Relaxed structures: amorphous Si58Na25B17 oxide

A learned potential made each cell by melting and quenching, and DFT then relaxed it at 0 K.

A cell of the glass, with its volume free (B6Na10O60Si23), relaxed in r2SCAN+rVV10:
99
Lattice="11.3275 0 0 0 11.3275 0 0 0 11.3275" pbc="T T T"
O 5.534 4.16 0.12
O 6.142 1.561 0.239
B 2.451 6.366 0.199
O 8.915 7.499 0.462
Na 9.146 9.829 0.948
Si 5.668 2.864 1.124
Na 10.199 2.406 1.205
O 1.777 0.163 1.266
O 2.966 6.092 1.273
O 10.421 0.147 1.725
Na 4.265 0.277 1.926
O 4.366 2.533 1.929
O 6.987 3.32 1.984
O 0.867 2.959 2.193
Na 9.017 6.308 2.283
Na 2.856 4.113 2.355
Si 0.51 11.305 2.363
O 0.668 9.838 3.076
B 7.61 3.189 3.162
O 8.961 3.398 3.169
B 1.201 2.347 3.291
O 4.897 10.002 3.259
O 0.86 1.009 3.617
O 0.306 7.284 3.578
O 10.458 5.049 3.731
O 2.752 8.362 3.791
Si 1.182 8.602 3.943
O 8.452 7.5 4.103
B 9.851 3.859 4.176
O 6.919 2.888 4.314
O 2 2.975 4.285
Na 6.731 8.926 4.262
Si 4.021 9.301 4.366
Si 11.15 6.176 4.665
O 4.385 3.346 5.173
Na 10.526 1.166 5.306
O 10.069 3.298 5.338
B 8.823 7.312 5.343
O 3.099 10.4 5.262
O 4.834 8.441 5.431
Si 5.932 3.127 5.538
Si 2.878 2.895 5.615
O 1.077 5.72 5.557
O 0.812 8.768 5.568
O 10.02 6.674 5.752
Na 5.074 6.41 6.066
O 3.005 1.463 6.33
O 6.377 4.53 6.298
O 8.025 7.747 6.434
Si 2.539 11.286 6.443
O 9.864 9.933 6.495
O 0.879 11.206 6.475
O 6.15 1.91 6.607
Si 0.155 9.741 6.649
O 2.266 3.807 6.788
Si 1.918 5.394 6.919
Na 3.071 8.372 6.92
O 8.492 0.686 6.989
Na 10.063 4.54 7.201
O 3.184 6.26 7.193
Si 7.409 1.725 7.626
O 8.089 3.196 7.748
Si 8.926 10.602 7.671
Si 7.047 4.441 7.792
Si 7.82 7.245 7.945
O 3.013 10.658 7.878
O 8.094 5.634 8.002
O 0.772 5.49 8.13
O 6.181 7.303 8.17
O 0.494 9.231 8.158
O 7.595 9.858 8.226
O 5.838 4.299 8.837
O 9.897 10.811 8.934
O 6.979 1.314 9.09
O 8.857 7.762 9.068
O 5.369 10.726 9.089
O 3.921 8.584 9.156
Si 3.855 10.237 9.188
Si 5.24 7.649 9.467
Si 11.167 9.964 9.486
Si 6.734 10.044 9.633
Si 0.71 5.532 9.739
O 3.399 3.944 9.938
Si 4.861 4.644 10.096
O 10.606 6.102 10.183
O 4.745 6.281 10.15
O 0.754 11.085 10.155
B 2.23 3.293 10.291
O 1.059 4.042 10.315
O 6.258 8.623 10.3
O 1.83 6.574 10.4
Si 9.719 7.48 10.457
O 10.759 8.789 10.5
O 2.185 1.96 10.582
O 3.253 10.852 10.555
Si 7.484 1.236 10.677
O 7.541 10.862 10.765
Si 1.953 0.412 11.008
O 8.78 2.017 10.964

A cell of the glass, with its volume free (B7Na9O59Si22), relaxed in r2SCAN+rVV10:
97
Lattice="11.1098 0 0 0 11.1098 0 0 0 11.1098" pbc="T T T"
O 1.213 3.929 0.442
O -0.001 6.263 0.382
O 9.034 1.802 0.505
Na 8.734 5.662 0.547
Si 2.071 0.565 0.572
O 4.376 7.637 0.595
Si 6.018 7.642 0.849
Si 3.19 6.649 1.04
Si 11 10.073 1.128
O 6.73 6.294 1.212
Na 5.707 4.251 1.328
Na 4.845 1.029 1.376
O 2.472 1.859 1.52
O 1.409 10.485 1.509
O 1.954 7.551 1.64
O 10.598 8.573 1.642
Si 0.38 7.214 1.664
Si 1.444 3.091 1.84
Si 9.788 1.557 1.906
O 3.633 5.393 1.888
O 6.209 8.827 2
O 9.989 11.03 2.006
O 0.013 2.409 2.162
Na 8.497 9.299 2.883
O 1.998 4.007 3.022
O 11.093 6.448 3.019
O 4.361 10.586 2.978
O 8.837 2.027 3.087
O 4.383 3.549 3.079
B 3.366 4.574 3.124
Si 5.09 9.216 3.203
O 4.178 7.862 3.405
O 6.455 2.749 3.607
O 7.277 0.245 4.112
Si 7.653 1.831 4.139
B 5.1 2.894 4.061
O 3.485 5.416 4.307
Si 0.378 6.929 4.53
Si 3.434 6.994 4.549
Na 3.29 0.719 4.581
O 1.878 7.502 4.619
O 5.966 9.198 4.609
O 10.495 8.166 4.866
O 4.682 2.368 5.189
Si 6.98 10.246 5.258
O 10.489 3.481 5.38
O 8.38 9.45 5.414
O 0.119 5.716 5.514
O 8.223 2.158 5.617
B 0.243 4.417 5.885
O 4.099 7.362 6.003
Si 9.597 8.657 6.118
Si 9.634 2.487 6.34
O 1.626 10.732 6.379
O 10.507 1.138 6.601
O 6.502 10.919 6.633
O 1.149 4.059 6.829
O 9.138 7.328 6.909
O 3.888 10.908 6.923
B 2.727 10.179 6.999
Na 4.904 3.425 7.091
O 10.401 9.654 7.072
Si 0.208 10.979 7.205
Si 3.44 7.486 7.47
B 8.042 6.919 7.61
O 2.699 8.952 7.627
O 9.296 3.3 7.693
O 2.334 6.352 7.664
Si 5.315 11.047 7.716
O 7.869 5.621 7.932
O 7.115 7.893 7.921
Si 1.989 4.791 8.028
O 5.318 1.345 8.498
O 3.208 3.916 8.457
O 6.808 3.405 8.624
Si 8.258 4.191 8.634
O 4.588 7.439 8.64
O 0.737 0.027 8.704
O 5.468 9.83 8.768
Si 5.957 8.289 8.964
O 0.799 4.95 9.205
O 9.837 0.897 9.557
Si 6.294 2.175 9.592
Na 10.795 2.992 9.665
Na 3.423 2.234 9.822
B 11.098 0.247 9.919
O 7.548 1.177 9.863
O 8.939 4.289 10.041
Na 3.298 9.194 10.159
B 8.813 1.273 10.355
O 6.501 8.18 10.471
Si 1.13 5.318 10.732
O 2.526 6.131 10.739
O 10.796 10.113 10.651
O 0.804 1.14 10.786
O 3.337 0.141 10.857
O 5.47 2.583 10.867

A cell of the glass, with its volume free (B6Na10O60Si23), relaxed in r2SCAN+rVV10:
99
Lattice="11.2354 0 0 0 11.2354 0 0 0 11.2354" pbc="T T T"
Si 8.03 0.525 0.006
O 4.419 5.044 0.101
B 1.606 3.242 0.248
O 8.715 3.767 0.207
O 5.76 7.304 0.228
O 1.504 4.671 0.279
O 0.685 2.383 0.555
O 5.418 2.694 0.561
O 9.104 10.777 0.715
Si 8.914 5.207 0.889
O 0.844 7.206 1.056
O 8.69 8.163 1.112
Si 0.754 5.594 1.327
O 7.59 1.403 1.356
Na 10.033 1.959 1.509
O 10.417 5.235 1.485
O 5.912 9.509 1.623
Si 5.519 7.894 1.736
Si 9.268 9.548 1.706
Na 1.81 0.798 1.759
Si 6.166 2 1.78
O 3.839 7.926 1.921
O 10.889 9.45 1.875
O 7.921 5.244 2.209
Si 0.541 8.198 2.314
O 5.244 0.816 2.416
B 3.212 8.876 2.671
Na 3.936 5.625 2.848
Si 5.372 10.483 2.809
O 1.396 5.462 2.855
O 6.43 3.111 2.956
O 6.104 7.129 2.962
O 1.89 8.78 2.991
O 3.843 10.006 3.135
O 8.634 9.769 3.171
O 0.159 3.008 3.33
O 9.075 3.249 3.273
Si 7.676 4.079 3.329
Na 8.371 7.156 3.536
O 10.996 7.375 3.506
B 10.304 3.755 3.652
O 1.153 0.633 3.907
Si 0.446 5.991 4.102
O 6.262 10.351 4.145
O 10.412 4.975 4.286
Si 0.563 1.936 4.537
Si 7.799 9.837 4.587
O 7.462 4.621 4.85
O 3.884 6 4.965
O 10.315 1.912 5.268
Na 5.81 7.137 5.276
O 7.83 8.464 5.345
O 1.262 6.304 5.422
Na 1.295 10.23 5.407
O 8.26 11.161 5.41
Na 5.933 0.981 5.569
O 1.542 2.764 5.554
Si 9.247 1.019 6.105
O 7.911 2.245 6.077
Si 2.786 6.081 6.078
Si 7.7 3.835 6.294
O 10.616 11.013 6.533
Si 1.515 3.543 6.977
O 2.605 4.72 6.995
O 8.945 4.502 7.087
O 2.976 7.343 7.106
O 2.487 11.223 7.131
O 6.329 4.121 7.156
O 0.037 4.191 7.177
O 5.191 0.251 7.501
O 5.661 7.661 7.474
Na 7.839 7.96 7.685
B 10.557 0.341 7.766
O 9.368 1.117 7.795
B 10.076 4.111 7.786
O 1.791 2.464 8.147
Si 4.215 7.808 8.067
Si 3.861 10.905 8.095
Si 1.824 0.869 8.393
Na 7.077 0.887 8.409
O 3.926 9.351 8.558
O 0.306 0.377 8.72
Si 6.184 4.068 8.775
O 9.991 3.712 9.098
O 7.413 3.106 9.233
O 4.812 3.377 9.315
O 3.064 0.452 9.378
O 6.272 5.504 9.524
O 4.053 6.963 9.491
O 8.194 8.389 9.94
Si 8.842 3.036 10.002
Na 6.113 9.275 10.033
O 6.821 0.034 10.405
O 9.077 1.51 10.439
Si 5.111 6.222 10.431
Si 4.335 3.461 10.876
O 8.648 6.29 10.993
B 8.495 7.688 10.988
O 2.915 2.819 11.177

A cell of the glass, with its volume free (B7Na9O59Si22), relaxed in r2SCAN+rVV10:
97
Lattice="11.2101 0 0 0 11.2101 0 0 0 11.2101" pbc="T T T"
Na 0.098 2.507 0.013
O 0.06 6.689 0.048
O 4.861 3.101 0.074
O 9.942 4.666 0.32
O 7.26 4.22 0.381
O 8.944 0.035 0.528
B 10.194 6.021 0.547
Si 3.354 2.936 0.591
O 6.885 1.692 0.756
O 6.124 7.782 0.915
Si 6.184 3.152 1.076
O 9.283 6.727 1.291
O 3.041 1.605 1.463
O 2.902 4.243 1.47
O 10.464 1.747 1.853
Si 9.58 0.455 1.981
Si 6.501 8.088 2.45
O 5.748 3.618 2.51
Na 4.553 5.619 2.488
B 8.772 6.435 2.527
O 10.397 10.384 2.641
B 2.267 4.284 2.722
O 7.014 9.578 2.763
O 7.601 6.999 2.945
O 8.318 0.681 3.004
Si 2.519 1.531 3.019
O 1.483 0.307 3.171
O 1.834 3.032 3.254
O 9.505 5.612 3.345
O 2.171 5.424 3.374
O 5.141 7.796 3.359
Si 7.188 10.956 3.633
Na 10.695 2.823 3.704
O 5.821 0.548 3.75
Si 0.191 10.826 3.828
O 3.66 1.32 4.104
Na 1.282 7.336 4.128
O 4.045 10.129 4.113
B 4.581 0.251 4.464
Si 4.551 8.701 4.613
Na 5.349 2.841 4.662
O 10.667 0.677 4.83
O 0.554 9.514 4.761
Si 9.663 5.393 4.966
O 7.685 10.557 5.159
O 10.698 4.278 5.345
Na 1.693 4.422 5.278
O 3.39 7.858 5.414
O 8.209 5.186 5.618
O 10.262 6.832 5.553
O 5.684 8.875 5.744
O 4.88 0.357 5.916
O 1.257 2.077 5.973
O 7.996 8.047 5.992
Si 7.14 9.394 6.148
O 3.552 3.447 6.189
Si 11.175 1.133 6.349
O 6.737 3.443 6.399
Si 0.412 9.498 6.422
B 7.284 4.629 6.476
Si 9.405 7.671 6.648
Na 7.868 1.482 6.759
Si 2.53 2.493 6.907
O 1.38 8.318 6.939
O 10.156 9.062 6.924
Si 3.005 8.248 6.997
O 0.663 10.976 6.967
O 10.038 1.775 7.207
Si 4.133 0.031 7.299
O 3.488 9.754 7.308
O 6.887 5.537 7.537
Na 4.897 4.487 7.614
O 3.06 1.174 7.675
Na 10.533 3.885 7.663
O 7.233 9.939 7.666
O 1.714 3.403 8.049
O 9.163 6.852 8.027
O 3.488 7.128 8.012
O 5.187 0.092 8.527
Si 7.892 6.067 8.683
Si 6.486 10.493 9.002
O 8.592 4.739 9.331
O 3.451 5.119 9.302
Si 2.183 4.142 9.397
B 3.386 6.636 9.407
O 7.462 0.398 9.649
O 0.862 4.997 9.826
O 7.135 6.92 9.807
O 6.104 9.298 10.001
O 2.12 7.019 10.076
O 4.506 7.107 10.196
B 1.046 6.274 10.374
O 8.936 2.436 10.518
O 2.36 2.944 10.503
Si 5.915 7.762 10.504
Si 8.634 4.018 10.787
Si 8.026 1.121 10.974

A cell of the glass, with its volume free (B7Na9O61Si23), relaxed in r2SCAN+rVV10:
100
Lattice="11.0781 0 0 0 11.0781 0 0 0 11.0781" pbc="T T T"
O 5.884 6.332 0.024
O 6.401 9.56 0.088
Na 1.589 10.415 0.146
O 11.012 1.843 0.154
O 4.753 3.907 0.246
Si 1.179 7.427 0.299
O 0.105 8.692 0.401
O 5.121 0.315 0.831
O 7.268 4.169 0.833
Si 5.819 5.025 0.886
Si 9.657 8.61 0.949
B 6.179 10.531 1.019
O 9.368 7.015 1.116
O 9.121 0.857 1.63
Si 10.687 1.327 1.682
Na 2.57 2.007 1.788
O 1.388 6.982 1.883
O 0.763 0.341 2.079
O 10.047 4.7 2.245
O 6.925 10.652 2.17
O 5.471 5.249 2.472
Si 9.373 6.149 2.484
O 9.538 9.214 2.467
Si 7.985 0.651 2.741
O 10.639 2.502 2.833
O 7.857 6.065 2.935
O 7.233 2.048 3.13
O 3.253 8.432 3.063
B 10.233 3.729 3.21
Si 1.795 7.726 3.257
O 5.833 7.781 3.307
Si 6.359 6.238 3.395
O 10.145 6.963 3.665
O 0.773 8.911 3.715
Si 10.266 8.57 3.772
O 4.75 2.618 3.924
O 2.144 2.59 4.016
Si 4.539 8.415 4.042
O 8.651 0.175 4.152
Na 0.973 0.762 4.313
Si 6.258 2.333 4.387
O 9.974 4.084 4.512
O 3.638 4.861 4.509
O 1.814 6.699 4.534
Si 3.41 3.228 4.643
O 4.832 9.899 4.604
O 6.339 5.891 4.978
O 9.631 9.092 5.161
O 6.221 1.016 5.329
O 6.808 3.574 5.277
Si 3.123 6.162 5.307
O 4.164 7.415 5.283
Si 8.629 10.325 5.462
B 6.278 4.756 5.712
Si 5.778 10.61 5.721
B 9.943 3.586 5.785
O 7.157 9.711 5.781
O 10.302 2.268 6.032
O 3.556 3.078 6.331
O 0.718 0.275 6.696
O 9.143 0.038 6.782
O 9.586 4.37 6.823
O 5.541 4.83 6.881
O 2.987 5.629 6.866
Na 6.327 7.707 6.985
Si 10.406 1.029 7.066
Si 4.02 4.376 7.215
O 8.277 6.4 7.181
O 5.105 10.62 7.154
B 9.348 5.666 7.305
B 1.269 10.201 7.41
O 2.619 10.477 7.667
O 0.586 9.158 7.777
O 4.219 8.239 8.055
Na 9.523 8.407 8.079
Si 4.058 9.799 8.116
O 10.429 6.093 8.195
Na 2.514 1.7 8.332
Na 2.066 7.456 8.393
O 10.517 1.422 8.635
O 3.982 3.965 8.775
Na 7.094 6.402 9.223
O 7.341 8.593 9.168
O 6.619 3.975 9.421
O 11.054 3.82 9.532
Si 10.509 5.354 9.64
O 4.327 10.375 9.615
O 5.174 1.799 9.691
Si 5.123 3.405 9.824
Si 10.326 2.414 9.906
O 8.928 5.196 10.094
O 8.744 2.61 10.198
Na 4.664 8.067 10.444
B 7.474 9.127 10.358
Si 4.315 0.649 10.509
Si 7.91 3.963 10.452
O 0.42 6.19 10.59
O 2.442 7.961 10.633
O 2.842 1.172 10.731
O 8.744 9.33 10.949
